Relaxed structures from a DFT study of these cases:
- a 2-atom Sn cluster on bare MgO(100)
- a single Sn adatom on bare MgO(100)
- a 3-atom Sn cluster on bare MgO(100)
- a 4-atom Sn cluster on bare MgO(100)
- a 5-atom Sn cluster on bare MgO(100)
- a 6-atom Sn cluster on bare MgO(100)

They can include metastable forms and reference structures, such as a clean host or a free molecule. Learned potentials proposed many of the starting structures, and made any amorphous part.

A slab (Mg48O48Sn4), relaxed in rev-vdW-DF2 with the first 32 atoms held:
100
Lattice="11.8655 0 0 0 11.8655 0 0 0 22.7" pbc="T T F"
O 1.465 1.476 2
O 4.431 1.476 2
O 7.398 1.476 2
O 10.364 1.476 2
Mg 2.948 2.96 2.04
Mg 5.915 2.96 2.04
Mg 8.881 2.96 2.04
Mg 11.847 2.96 2.04
O 1.465 4.443 2
O 4.431 4.443 2
O 7.398 4.443 2
O 10.364 4.443 2
Mg 2.948 5.926 2.04
Mg 5.915 5.926 2.04
Mg 8.881 5.926 2.04
Mg 11.847 5.926 2.04
O 1.465 7.409 2
O 4.431 7.409 2
O 7.398 7.409 2
O 10.364 7.409 2
Mg 2.948 8.892 2.04
Mg 5.915 8.892 2.04
Mg 8.881 8.892 2.04
Mg 11.847 8.892 2.04
O 1.465 10.376 2
O 4.431 10.376 2
O 7.398 10.376 2
O 10.364 10.376 2
Mg 2.948 11.859 2.04
Mg 5.915 11.859 2.04
Mg 8.881 11.859 2.04
Mg 11.847 11.859 2.04
Mg 4.434 1.477 4.138
Mg 10.36 1.468 4.148
Mg 1.468 4.44 4.146
Mg 10.366 4.444 4.13
O 5.919 5.93 4.142
Mg 4.435 7.412 4.147
Mg 7.394 7.415 4.147
Mg 10.361 7.416 4.15
O 2.949 8.893 4.141
O 5.916 8.894 4.142
O 8.88 8.891 4.141
O 11.847 8.89 4.142
Mg 1.464 10.372 4.145
Mg 7.397 10.374 4.146
Mg 10.362 10.375 4.146
O 8.879 11.856 4.139
O 11.847 11.858 4.142
O 2.956 -0.001 4.156
Mg 1.47 1.473 4.16
Mg 7.39 1.472 4.153
O 2.945 2.957 4.173
O 5.908 2.952 4.16
O 8.894 2.972 4.157
O 11.843 2.975 4.176
Mg 4.433 4.441 4.161
Mg 7.395 4.444 4.155
O 2.937 5.92 4.157
O 8.894 5.918 4.161
O 11.844 5.91 4.177
Mg 1.47 7.414 4.151
Mg 4.434 10.376 4.153
O 5.906 11.864 4.158
O 4.435 4.456 6.25
O 1.468 1.458 6.263
O 7.396 1.469 6.256
O 10.35 1.463 6.266
Mg 8.84 2.915 6.265
Mg 11.843 2.869 6.298
Mg 2.965 2.956 6.337
Mg 5.942 3.001 6.318
O 7.416 4.453 6.278
Mg 5.913 5.932 6.271
Mg 2.992 5.96 6.283
Mg 8.841 5.972 6.277
Mg 11.853 6.015 6.292
O 1.478 7.421 6.272
O 4.44 7.419 6.286
O 7.39 7.419 6.286
O 10.356 7.422 6.268
Mg 2.952 8.895 6.265
Mg 5.913 8.893 6.266
Mg 8.879 8.901 6.264
Mg 11.846 8.905 6.265
O 1.456 10.366 6.283
O 4.428 10.373 6.273
O 7.407 10.366 6.281
O 10.364 10.375 6.288
Mg 2.916 11.82 6.272
Mg 5.951 11.823 6.295
Mg 8.88 11.85 6.263
Mg 11.841 11.843 6.267
O 4.421 1.468 6.381
O 1.454 4.444 6.362
O 10.367 4.445 6.413
Sn 10.361 4.447 8.739
Sn 4.727 1.353 8.785
Sn 1.286 4.419 8.753
Sn 3.545 3.477 10.085

A slab (Mg48O48Sn5), relaxed in r2SCAN+rVV10 with the first 32 atoms held:
101
Lattice="11.8655 0 0 0 11.8655 0 0 0 22.7" pbc="T T F"
O 1.465 1.476 2
O 4.431 1.476 2
O 7.398 1.476 2
O 10.364 1.476 2
Mg 2.948 2.96 2.04
Mg 5.915 2.96 2.04
Mg 8.881 2.96 2.04
Mg 11.847 2.96 2.04
O 1.465 4.443 2
O 4.431 4.443 2
O 7.398 4.443 2
O 10.364 4.443 2
Mg 2.948 5.926 2.04
Mg 5.915 5.926 2.04
Mg 8.881 5.926 2.04
Mg 11.847 5.926 2.04
O 1.465 7.409 2
O 4.431 7.409 2
O 7.398 7.409 2
O 10.364 7.409 2
Mg 2.948 8.892 2.04
Mg 5.915 8.892 2.04
Mg 8.881 8.892 2.04
Mg 11.847 8.892 2.04
O 1.465 10.376 2
O 4.431 10.376 2
O 7.398 10.376 2
O 10.364 10.376 2
Mg 2.948 11.859 2.04
Mg 5.915 11.859 2.04
Mg 8.881 11.859 2.04
Mg 11.847 11.859 2.04
Mg 1.457 1.483 4.114
Mg 4.431 1.48 4.117
Mg 7.405 1.478 4.116
Mg 10.363 1.475 4.118
O 2.945 2.963 4.114
O 5.913 2.959 4.109
O 8.886 2.956 4.109
O 11.847 2.96 4.112
Mg 1.46 4.44 4.12
Mg 4.43 4.439 4.121
Mg 7.406 4.436 4.115
Mg 10.367 4.439 4.116
O 2.959 5.938 4.137
O 5.907 5.942 4.14
O 8.879 5.926 4.121
O 11.851 5.923 4.114
Mg 1.456 7.403 4.122
Mg 4.432 7.406 4.111
Mg 7.411 7.406 4.12
Mg 10.361 7.41 4.125
O 2.967 8.89 4.148
O 8.874 8.889 4.127
O 11.852 8.892 4.115
Mg 1.455 10.382 4.12
Mg 4.429 10.382 4.109
Mg 7.408 10.381 4.122
Mg 10.361 10.376 4.121
O 2.953 11.851 4.128
O 5.903 11.85 4.126
O 8.881 11.861 4.114
O 11.848 11.862 4.113
O 5.896 8.886 4.153
Mg 5.947 0.046 6.217
Mg 2.901 0.057 6.212
O 1.453 1.491 6.223
O 4.431 1.483 6.208
O 7.404 1.483 6.226
O 10.364 1.476 6.231
Mg 2.947 2.961 6.205
Mg 5.919 2.953 6.199
Mg 8.885 2.953 6.201
Mg 11.842 2.958 6.203
O 1.46 4.436 6.231
O 4.428 4.44 6.224
O 7.406 4.417 6.188
O 10.374 4.432 6.224
Mg 5.938 5.844 6.228
Mg 2.909 5.881 6.233
Mg 8.919 5.888 6.225
Mg 11.841 5.923 6.208
O 1.46 7.4 6.224
O 10.373 7.404 6.215
Mg 2.859 8.889 6.22
Mg 5.973 8.915 6.227
Mg 11.831 8.893 6.211
O 1.456 10.385 6.214
O 7.393 10.395 6.195
O 10.372 10.383 6.22
Mg 8.89 11.864 6.221
Mg 11.836 11.863 6.206
O 7.406 7.406 6.252
Mg 8.917 8.915 6.267
O 4.432 10.38 6.32
O 4.436 7.415 6.368
Sn 4.083 10.456 8.612
Sn 7.407 6.993 8.734
Sn 4.394 7.483 8.701
Sn 6.827 9.948 9.34
Sn 9.273 8.914 9.799

A slab (Mg48O48Sn5), relaxed in r2SCAN+rVV10 with the first 32 atoms held:
101
Lattice="11.8655 0 0 0 11.8655 0 0 0 22.7" pbc="T T F"
O 1.465 1.476 2
O 4.431 1.476 2
O 7.398 1.476 2
O 10.364 1.476 2
Mg 2.948 2.96 2.04
Mg 5.915 2.96 2.04
Mg 8.881 2.96 2.04
Mg 11.847 2.96 2.04
O 1.465 4.443 2
O 4.431 4.443 2
O 7.398 4.443 2
O 10.364 4.443 2
Mg 2.948 5.926 2.04
Mg 5.915 5.926 2.04
Mg 8.881 5.926 2.04
Mg 11.847 5.926 2.04
O 1.465 7.409 2
O 4.431 7.409 2
O 7.398 7.409 2
O 10.364 7.409 2
Mg 2.948 8.892 2.04
Mg 5.915 8.892 2.04
Mg 8.881 8.892 2.04
Mg 11.847 8.892 2.04
O 1.465 10.376 2
O 4.431 10.376 2
O 7.398 10.376 2
O 10.364 10.376 2
Mg 2.948 11.859 2.04
Mg 5.915 11.859 2.04
Mg 8.881 11.859 2.04
Mg 11.847 11.859 2.04
Mg 1.463 1.483 4.106
Mg 4.445 1.481 4.122
Mg 7.396 1.476 4.123
Mg 10.353 1.484 4.12
O 2.94 2.948 4.132
O 5.911 2.961 4.12
O 8.884 2.965 4.112
O 11.855 2.951 4.132
Mg 1.463 4.447 4.119
Mg 4.44 4.447 4.118
Mg 7.398 4.443 4.12
Mg 10.357 4.448 4.117
O 2.949 5.926 4.112
O 5.918 5.925 4.113
O 8.88 5.926 4.114
O 11.845 5.927 4.114
Mg 1.463 7.405 4.12
Mg 4.441 7.404 4.118
Mg 7.399 7.408 4.119
Mg 10.357 7.405 4.118
O 2.94 8.905 4.134
O 5.911 8.891 4.12
O 8.885 8.887 4.112
O 11.856 8.902 4.134
Mg 1.463 10.37 4.107
Mg 4.446 10.371 4.121
Mg 7.395 10.376 4.124
Mg 10.353 10.368 4.12
O 0 11.858 4.143
O 5.904 11.859 4.131
O 8.888 11.859 4.113
O 2.932 11.858 4.151
O 4.422 1.494 6.234
O 7.412 1.489 6.201
O 10.36 1.485 6.219
Mg 2.975 3.03 6.218
Mg 5.939 2.975 6.232
Mg 8.871 2.962 6.208
Mg 11.802 3.017 6.226
O 1.464 4.449 6.213
O 7.401 4.447 6.231
O 4.438 4.455 6.221
O 10.355 4.454 6.226
Mg 2.952 5.925 6.203
Mg 5.92 5.925 6.207
Mg 8.876 5.926 6.206
Mg 11.845 5.926 6.206
O 1.464 7.405 6.217
O 4.439 7.393 6.213
O 7.403 7.402 6.229
O 10.356 7.399 6.228
Mg 2.975 8.819 6.219
Mg 11.803 8.839 6.23
Mg 5.944 8.87 6.233
Mg 8.873 8.889 6.206
O 4.426 10.36 6.238
O 7.412 10.364 6.2
O 10.361 10.367 6.22
Mg 3.001 11.861 6.214
Mg 8.863 11.859 6.216
Mg 11.754 11.859 6.206
O 1.465 1.472 6.318
O 1.466 10.382 6.329
Mg 5.968 11.862 6.289
Sn 1.298 1.5 8.609
Sn 1.348 10.39 8.626
Sn 4.371 10.234 8.866
Sn 4.282 1.476 8.954
Sn 6.501 0 9.603

A slab (Mg48O48Sn5), relaxed in r2SCAN+rVV10 with the first 32 atoms held:
101
Lattice="11.8655 0 0 0 11.8655 0 0 0 22.7" pbc="T T F"
O 1.465 1.476 2
O 4.431 1.476 2
O 7.398 1.476 2
O 10.364 1.476 2
Mg 2.948 2.96 2.04
Mg 5.915 2.96 2.04
Mg 8.881 2.96 2.04
Mg 11.847 2.96 2.04
O 1.465 4.443 2
O 4.431 4.443 2
O 7.398 4.443 2
O 10.364 4.443 2
Mg 2.948 5.926 2.04
Mg 5.915 5.926 2.04
Mg 8.881 5.926 2.04
Mg 11.847 5.926 2.04
O 1.465 7.409 2
O 4.431 7.409 2
O 7.398 7.409 2
O 10.364 7.409 2
Mg 2.948 8.892 2.04
Mg 5.915 8.892 2.04
Mg 8.881 8.892 2.04
Mg 11.847 8.892 2.04
O 1.465 10.376 2
O 4.431 10.376 2
O 7.398 10.376 2
O 10.364 10.376 2
Mg 2.948 11.859 2.04
Mg 5.915 11.859 2.04
Mg 8.881 11.859 2.04
Mg 11.847 11.859 2.04
Mg 1.465 1.474 4.114
Mg 4.438 1.473 4.113
Mg 7.398 1.476 4.116
Mg 10.357 1.473 4.113
O 2.942 2.969 4.125
O 5.915 2.958 4.113
O 8.881 2.958 4.113
O 11.854 2.969 4.125
Mg 1.465 4.446 4.119
Mg 4.434 4.443 4.123
Mg 7.398 4.442 4.117
Mg 10.361 4.443 4.123
O 5.914 5.926 4.114
O 8.882 5.926 4.114
Mg 1.465 7.407 4.119
Mg 4.434 7.409 4.123
Mg 7.398 7.41 4.117
Mg 10.361 7.409 4.123
O 2.942 8.883 4.125
O 5.915 8.894 4.113
O 8.88 8.894 4.113
O 11.854 8.883 4.125
Mg 1.465 10.378 4.114
Mg 4.438 10.379 4.113
Mg 7.398 10.376 4.117
Mg 10.357 10.379 4.113
O 2.953 11.859 4.108
O 5.918 11.859 4.112
O 8.878 11.859 4.112
O 11.842 11.859 4.108
O -0.001 5.926 4.151
O 2.931 5.926 4.151
O 1.465 1.469 6.198
O 4.44 1.467 6.222
O 7.398 1.476 6.23
O 10.355 1.466 6.222
Mg 2.989 2.915 6.2
Mg 11.807 2.915 6.2
Mg 5.923 2.959 6.199
Mg 8.873 2.959 6.199
O 4.442 4.433 6.215
O 7.398 4.443 6.23
O 10.353 4.433 6.215
Mg 5.925 5.926 6.201
Mg 8.87 5.926 6.202
O 4.442 7.419 6.215
O 7.398 7.409 6.23
O 10.353 7.419 6.215
Mg 2.988 8.937 6.2
Mg 5.922 8.894 6.2
Mg 8.873 8.893 6.2
Mg 11.807 8.937 6.2
O 1.465 10.382 6.199
O 4.44 10.385 6.222
O 7.398 10.376 6.231
O 10.356 10.385 6.223
Mg 2.948 11.859 6.191
Mg 5.919 11.859 6.196
Mg 8.877 11.859 6.197
Mg 11.848 11.859 6.191
O 1.465 4.444 6.339
Mg 3.013 5.926 6.263
Mg 11.783 5.926 6.263
O 1.465 7.407 6.338
Sn 1.46 3.959 8.719
Sn 1.469 7.893 8.72
Sn 3.135 5.922 9.941
Sn 11.66 5.93 9.941
Sn 1.464 5.927 12.217

A slab (Mg48O48Sn5), relaxed in r2SCAN+rVV10 with the first 32 atoms held:
101
Lattice="11.8655 0 0 0 11.8655 0 0 0 22.7" pbc="T T F"
O 1.465 1.476 2
O 4.431 1.476 2
O 7.398 1.476 2
O 10.364 1.476 2
Mg 2.948 2.96 2.04
Mg 5.915 2.96 2.04
Mg 8.881 2.96 2.04
Mg 11.847 2.96 2.04
O 1.465 4.443 2
O 4.431 4.443 2
O 7.398 4.443 2
O 10.364 4.443 2
Mg 2.948 5.926 2.04
Mg 5.915 5.926 2.04
Mg 8.881 5.926 2.04
Mg 11.847 5.926 2.04
O 1.465 7.409 2
O 4.431 7.409 2
O 7.398 7.409 2
O 10.364 7.409 2
Mg 2.948 8.892 2.04
Mg 5.915 8.892 2.04
Mg 8.881 8.892 2.04
Mg 11.847 8.892 2.04
O 1.465 10.376 2
O 4.431 10.376 2
O 7.398 10.376 2
O 10.364 10.376 2
Mg 2.948 11.859 2.04
Mg 5.915 11.859 2.04
Mg 8.881 11.859 2.04
Mg 11.847 11.859 2.04
O 8.873 0.004 4.13
Mg 1.46 1.481 4.117
Mg 4.428 1.48 4.121
Mg 7.397 1.476 4.104
Mg 10.363 1.476 4.127
O 8.87 2.949 4.137
O 2.943 2.965 4.112
O 5.925 2.952 4.13
O 11.842 2.962 4.117
Mg 1.463 4.445 4.12
Mg 4.426 4.448 4.117
Mg 7.397 4.442 4.127
Mg 10.366 4.445 4.119
O 2.946 5.931 4.117
O 5.915 5.926 4.117
O 8.883 5.921 4.117
O 11.847 5.926 4.116
Mg 1.463 7.407 4.119
Mg 4.432 7.41 4.127
Mg 7.403 7.404 4.117
Mg 10.366 7.407 4.12
O 2.959 8.903 4.137
O 5.904 8.9 4.13
O 8.886 8.887 4.112
O 11.852 8.89 4.117
Mg 1.466 10.376 4.127
Mg 4.432 10.376 4.104
Mg 7.402 10.372 4.121
Mg 10.369 10.371 4.117
O 2.956 11.848 4.13
O 5.915 11.859 4.14
O 11.847 11.859 4.117
Mg 2.908 0.045 6.222
O 1.452 1.488 6.227
O 4.421 1.486 6.177
O 10.359 1.472 6.227
Mg 2.939 2.969 6.206
Mg 5.863 3 6.222
Mg 8.918 2.997 6.23
Mg 11.849 2.962 6.206
O 1.463 4.445 6.234
O 7.393 4.438 6.227
O 10.371 4.45 6.233
O 4.42 4.456 6.227
Mg 2.946 5.924 6.206
Mg 5.915 5.926 6.207
Mg 8.883 5.928 6.206
Mg 11.847 5.926 6.205
O 1.458 7.402 6.233
O 4.436 7.415 6.227
O 7.409 7.396 6.227
O 10.366 7.407 6.234
Mg 2.911 8.855 6.23
Mg 5.966 8.852 6.222
Mg 8.89 8.883 6.206
Mg 11.845 8.89 6.206
O 1.47 10.38 6.226
O 7.408 10.366 6.177
O 10.377 10.364 6.227
Mg 8.921 11.807 6.222
Mg 5.915 11.859 6.238
Mg 11.847 11.859 6.207
O 7.385 1.464 6.362
O 4.444 10.388 6.362
Sn 7.519 1.599 8.701
Sn 4.309 10.254 8.701
Sn 4.78 1.128 9.594
Sn 7.045 10.728 9.598
Sn 5.911 11.862 11.96

A slab (Mg48O48Sn5), relaxed in PBEsol with the first 32 atoms held:
101
Lattice="11.8655 0 0 0 11.8655 0 0 0 22.7" pbc="T T F"
O 1.465 1.476 2
O 4.431 1.476 2
O 7.398 1.476 2
O 10.364 1.476 2
Mg 2.948 2.96 2.04
Mg 5.915 2.96 2.04
Mg 8.881 2.96 2.04
Mg 11.847 2.96 2.04
O 1.465 4.443 2
O 4.431 4.443 2
O 7.398 4.443 2
O 10.364 4.443 2
Mg 2.948 5.926 2.04
Mg 5.915 5.926 2.04
Mg 8.881 5.926 2.04
Mg 11.847 5.926 2.04
O 1.465 7.409 2
O 4.431 7.409 2
O 7.398 7.409 2
O 10.364 7.409 2
Mg 2.948 8.892 2.04
Mg 5.915 8.892 2.04
Mg 8.881 8.892 2.04
Mg 11.847 8.892 2.04
O 1.465 10.376 2
O 4.431 10.376 2
O 7.398 10.376 2
O 10.364 10.376 2
Mg 2.948 11.859 2.04
Mg 5.915 11.859 2.04
Mg 8.881 11.859 2.04
Mg 11.847 11.859 2.04
Mg 1.457 1.482 4.127
Mg 4.432 1.48 4.131
Mg 7.403 1.477 4.132
Mg 10.363 1.475 4.132
O 2.945 2.963 4.127
O 5.913 2.959 4.122
O 8.885 2.956 4.122
O 11.847 2.96 4.124
Mg 1.461 4.44 4.133
Mg 4.431 4.441 4.136
Mg 7.405 4.437 4.131
Mg 10.366 4.44 4.13
O 8.88 5.925 4.133
O 11.851 5.923 4.127
Mg 1.458 7.404 4.137
Mg 4.433 7.407 4.124
Mg 7.411 7.406 4.135
Mg 10.36 7.411 4.14
O 8.875 8.89 4.142
O 11.852 8.893 4.129
Mg 1.456 10.38 4.135
Mg 4.43 10.381 4.122
Mg 7.407 10.379 4.139
Mg 10.36 10.375 4.137
O 2.952 11.852 4.14
O 5.904 11.851 4.14
O 8.881 11.86 4.129
O 11.848 11.861 4.127
O 2.959 5.938 4.15
O 5.907 5.941 4.154
O 2.966 8.89 4.161
O 5.898 8.886 4.167
Mg 2.903 0.055 6.235
O 4.43 1.485 6.238
Mg 2.946 2.962 6.228
Mg 5.918 2.954 6.224
Mg 8.885 2.953 6.225
Mg 11.842 2.958 6.225
O 7.406 4.417 6.221
Mg 11.842 5.922 6.23
O 10.376 7.403 6.245
Mg 11.832 8.892 6.236
O 1.456 10.386 6.247
O 7.395 10.396 6.233
Mg 8.889 11.864 6.247
Mg 11.836 11.864 6.23
Mg 5.944 0.044 6.25
O 1.452 1.491 6.251
O 7.404 1.484 6.256
O 10.364 1.477 6.26
O 1.458 4.435 6.259
O 4.426 4.438 6.255
O 10.374 4.431 6.253
Mg 2.912 5.884 6.26
Mg 5.936 5.85 6.26
Mg 8.917 5.89 6.251
O 1.459 7.399 6.255
O 7.41 7.404 6.272
Mg 2.865 8.887 6.252
Mg 5.969 8.913 6.262
Mg 8.915 8.912 6.304
O 4.43 10.383 6.335
O 10.373 10.384 6.253
O 4.435 7.413 6.394
Sn 4.083 10.471 8.639
Sn 7.413 6.997 8.76
Sn 4.421 7.514 8.756
Sn 6.818 9.95 9.317
Sn 9.268 8.925 9.828

A slab (Mg48O48Sn5), relaxed in rev-vdW-DF2 with the first 32 atoms held:
101
Lattice="11.8655 0 0 0 11.8655 0 0 0 22.7" pbc="T T F"
O 1.465 1.476 2
O 4.431 1.476 2
O 7.398 1.476 2
O 10.364 1.476 2
Mg 2.948 2.96 2.04
Mg 5.915 2.96 2.04
Mg 8.881 2.96 2.04
Mg 11.847 2.96 2.04
O 1.465 4.443 2
O 4.431 4.443 2
O 7.398 4.443 2
O 10.364 4.443 2
Mg 2.948 5.926 2.04
Mg 5.915 5.926 2.04
Mg 8.881 5.926 2.04
Mg 11.847 5.926 2.04
O 1.465 7.409 2
O 4.431 7.409 2
O 7.398 7.409 2
O 10.364 7.409 2
Mg 2.948 8.892 2.04
Mg 5.915 8.892 2.04
Mg 8.881 8.892 2.04
Mg 11.847 8.892 2.04
O 1.465 10.376 2
O 4.431 10.376 2
O 7.398 10.376 2
O 10.364 10.376 2
Mg 2.948 11.859 2.04
Mg 5.915 11.859 2.04
Mg 8.881 11.859 2.04
Mg 11.847 11.859 2.04
Mg 1.457 1.482 4.144
Mg 4.432 1.481 4.148
Mg 7.404 1.478 4.148
Mg 10.363 1.475 4.149
O 2.946 2.962 4.144
O 5.913 2.96 4.139
O 8.885 2.956 4.14
O 11.847 2.959 4.142
Mg 1.46 4.44 4.149
Mg 7.405 4.437 4.147
Mg 10.366 4.44 4.146
O 8.879 5.926 4.15
O 11.851 5.923 4.144
Mg 4.433 7.406 4.137
O 11.853 8.893 4.145
Mg 4.431 10.381 4.136
O 8.881 11.86 4.146
O 11.848 11.861 4.144
Mg 4.431 4.44 4.152
O 2.959 5.939 4.168
O 5.907 5.942 4.17
Mg 1.457 7.404 4.153
Mg 7.41 7.407 4.151
Mg 10.361 7.41 4.155
O 2.967 8.89 4.181
O 5.896 8.886 4.187
O 8.875 8.89 4.156
Mg 1.456 10.38 4.152
Mg 7.406 10.379 4.156
Mg 10.361 10.375 4.152
O 5.904 11.85 4.157
O 2.953 11.851 4.158
Mg 5.943 0.04 6.281
Mg 2.905 0.052 6.265
O 1.454 1.49 6.281
O 4.431 1.483 6.267
O 7.404 1.483 6.286
O 10.364 1.476 6.291
Mg 2.946 2.961 6.266
Mg 5.918 2.955 6.261
Mg 8.884 2.954 6.264
Mg 11.842 2.958 6.264
O 1.459 4.436 6.288
O 4.427 4.441 6.284
O 7.405 4.422 6.251
O 10.373 4.433 6.283
Mg 2.913 5.886 6.289
Mg 5.936 5.859 6.288
Mg 8.915 5.893 6.282
Mg 11.842 5.922 6.268
O 1.461 7.4 6.284
O 7.407 7.404 6.307
O 10.373 7.405 6.273
Mg 2.873 8.887 6.284
Mg 5.967 8.91 6.3
Mg 8.912 8.91 6.326
Mg 11.834 8.892 6.271
O 1.459 10.384 6.277
O 7.394 10.392 6.262
O 10.371 10.382 6.283
Mg 8.889 11.864 6.282
Mg 11.837 11.863 6.269
O 4.435 7.412 6.441
O 4.429 10.382 6.386
Sn 4.071 10.481 8.736
Sn 7.441 6.984 8.871
Sn 4.411 7.499 8.86
Sn 6.844 9.98 9.452
Sn 9.335 8.94 9.894

A slab (Mg48O48Sn5), relaxed in PBEsol with the first 32 atoms held:
101
Lattice="11.8655 0 0 0 11.8655 0 0 0 22.7" pbc="T T F"
O 1.465 1.476 2
O 4.431 1.476 2
O 7.398 1.476 2
O 10.364 1.476 2
Mg 2.948 2.96 2.04
Mg 5.915 2.96 2.04
Mg 8.881 2.96 2.04
Mg 11.847 2.96 2.04
O 1.465 4.443 2
O 4.431 4.443 2
O 7.398 4.443 2
O 10.364 4.443 2
Mg 2.948 5.926 2.04
Mg 5.915 5.926 2.04
Mg 8.881 5.926 2.04
Mg 11.847 5.926 2.04
O 1.465 7.409 2
O 4.431 7.409 2
O 7.398 7.409 2
O 10.364 7.409 2
Mg 2.948 8.892 2.04
Mg 5.915 8.892 2.04
Mg 8.881 8.892 2.04
Mg 11.847 8.892 2.04
O 1.465 10.376 2
O 4.431 10.376 2
O 7.398 10.376 2
O 10.364 10.376 2
Mg 2.948 11.859 2.04
Mg 5.915 11.859 2.04
Mg 8.881 11.859 2.04
Mg 11.847 11.859 2.04
Mg 1.465 1.474 4.129
Mg 4.438 1.473 4.128
Mg 7.398 1.476 4.131
Mg 10.358 1.473 4.128
O 2.942 2.969 4.141
O 5.915 2.958 4.127
O 8.881 2.958 4.127
O 11.854 2.969 4.141
Mg 1.465 4.446 4.133
Mg 4.434 4.443 4.138
Mg 7.398 4.442 4.132
Mg 10.361 4.443 4.138
O 5.914 5.926 4.128
O 8.882 5.926 4.128
Mg 1.465 7.406 4.133
Mg 4.434 7.409 4.138
Mg 7.398 7.41 4.132
Mg 10.361 7.409 4.138
O 2.942 8.883 4.141
O 5.915 8.894 4.127
O 8.881 8.894 4.127
O 11.854 8.883 4.141
Mg 1.465 10.378 4.129
Mg 4.438 10.379 4.128
Mg 7.398 10.376 4.131
Mg 10.358 10.379 4.128
O 2.953 11.859 4.122
O 5.917 11.859 4.126
O 8.878 11.859 4.127
O 11.843 11.859 4.122
O 2.931 5.926 4.168
O 11.864 5.926 4.168
O 1.465 1.47 6.231
Mg 2.989 2.916 6.229
Mg 11.807 2.915 6.228
Mg 5.923 2.958 6.226
Mg 8.873 2.958 6.226
O 4.444 4.433 6.244
O 10.352 4.433 6.244
Mg 5.925 5.926 6.228
Mg 8.87 5.926 6.229
O 4.444 7.419 6.244
O 10.352 7.419 6.244
Mg 2.989 8.936 6.228
Mg 5.923 8.894 6.226
Mg 8.873 8.894 6.226
Mg 11.807 8.936 6.229
O 1.465 10.382 6.231
Mg 2.948 11.859 6.218
Mg 5.919 11.859 6.223
Mg 8.877 11.859 6.223
Mg 11.848 11.859 6.218
O 4.441 1.466 6.252
O 7.398 1.476 6.261
O 10.355 1.466 6.252
O 7.398 4.443 6.26
Mg 3.013 5.926 6.295
Mg 11.782 5.926 6.296
O 7.398 7.409 6.26
O 4.441 10.386 6.252
O 7.398 10.376 6.261
O 10.355 10.386 6.252
O 1.465 4.444 6.364
O 1.465 7.408 6.363
Sn 1.461 3.973 8.746
Sn 1.469 7.88 8.746
Sn 3.14 5.922 9.971
Sn 11.655 5.93 9.97
Sn 1.464 5.927 12.238

A slab (Mg48O48Sn5), relaxed in rev-vdW-DF2 with the first 32 atoms held:
101
Lattice="11.8655 0 0 0 11.8655 0 0 0 22.7" pbc="T T F"
O 1.465 1.476 2
O 4.431 1.476 2
O 7.398 1.476 2
O 10.364 1.476 2
Mg 2.948 2.96 2.04
Mg 5.915 2.96 2.04
Mg 8.881 2.96 2.04
Mg 11.847 2.96 2.04
O 1.465 4.443 2
O 4.431 4.443 2
O 7.398 4.443 2
O 10.364 4.443 2
Mg 2.948 5.926 2.04
Mg 5.915 5.926 2.04
Mg 8.881 5.926 2.04
Mg 11.847 5.926 2.04
O 1.465 7.409 2
O 4.431 7.409 2
O 7.398 7.409 2
O 10.364 7.409 2
Mg 2.948 8.892 2.04
Mg 5.915 8.892 2.04
Mg 8.881 8.892 2.04
Mg 11.847 8.892 2.04
O 1.465 10.376 2
O 4.431 10.376 2
O 7.398 10.376 2
O 10.364 10.376 2
Mg 2.948 11.859 2.04
Mg 5.915 11.859 2.04
Mg 8.881 11.859 2.04
Mg 11.847 11.859 2.04
Mg 1.465 1.474 4.146
Mg 4.437 1.474 4.144
Mg 7.398 1.476 4.148
Mg 10.358 1.474 4.145
O 5.915 2.958 4.146
O 8.88 2.958 4.146
Mg 1.465 4.446 4.149
Mg 7.398 4.442 4.148
O 5.914 5.926 4.146
O 8.881 5.926 4.146
Mg 1.465 7.406 4.149
Mg 7.398 7.41 4.148
O 5.915 8.894 4.146
O 8.881 8.894 4.146
Mg 1.465 10.377 4.146
Mg 4.437 10.378 4.145
Mg 7.398 10.376 4.148
Mg 10.358 10.378 4.145
O 2.952 11.859 4.141
O 5.917 11.859 4.145
O 8.878 11.859 4.145
O 11.843 11.859 4.141
O 2.942 2.968 4.158
O 11.853 2.968 4.158
Mg 4.434 4.444 4.156
Mg 10.362 4.444 4.157
O 2.932 5.926 4.183
O 11.863 5.926 4.183
Mg 4.434 7.408 4.156
Mg 10.361 7.408 4.157
O 2.942 8.884 4.158
O 11.853 8.884 4.158
O 1.465 1.471 6.264
O 4.439 1.468 6.285
O 7.398 1.476 6.294
O 10.356 1.468 6.285
Mg 2.986 2.92 6.265
Mg 11.81 2.92 6.265
Mg 5.922 2.959 6.265
Mg 8.874 2.959 6.265
O 4.441 4.434 6.278
O 7.398 4.443 6.293
O 10.354 4.434 6.278
Mg 3.006 5.926 6.332
Mg 5.924 5.926 6.267
Mg 8.871 5.926 6.267
Mg 11.789 5.926 6.332
O 4.441 7.418 6.278
O 7.398 7.409 6.293
O 10.354 7.418 6.279
Mg 2.986 8.932 6.265
Mg 5.922 8.893 6.265
Mg 8.874 8.893 6.266
Mg 11.81 8.932 6.265
O 1.465 10.381 6.264
O 4.439 10.384 6.285
O 7.398 10.376 6.294
O 10.356 10.384 6.285
Mg 2.948 11.859 6.257
Mg 5.918 11.859 6.262
Mg 8.877 11.859 6.263
Mg 11.847 11.859 6.257
O 1.465 4.441 6.401
O 1.465 7.41 6.402
Sn 1.461 3.948 8.859
Sn 1.468 7.905 8.858
Sn 3.17 5.923 10.075
Sn 11.626 5.93 10.075
Sn 1.465 5.928 12.365
